Relaxed crystal structures

Y3Al2C3N (R3m), relaxed in PBEsol:
{"group": "R3m", "cell": {"a": 3.483, "c": 35.496}, "sites": [["Y", "3a", 0, 0, 0], ["Y", "3a", 0, 0, 0.411], ["Y", "3a", 0, 0, 0.5884], ["Al", "3a", 0, 0, 0.1902], ["Al", "3a", 0, 0, 0.8092], ["C", "3a", 0, 0, 0.2928], ["C", "3a", 0, 0, 0.1285], ["C", "3a", 0, 0, 0.8687], ["N", "3a", 0, 0, 0.7105]]}
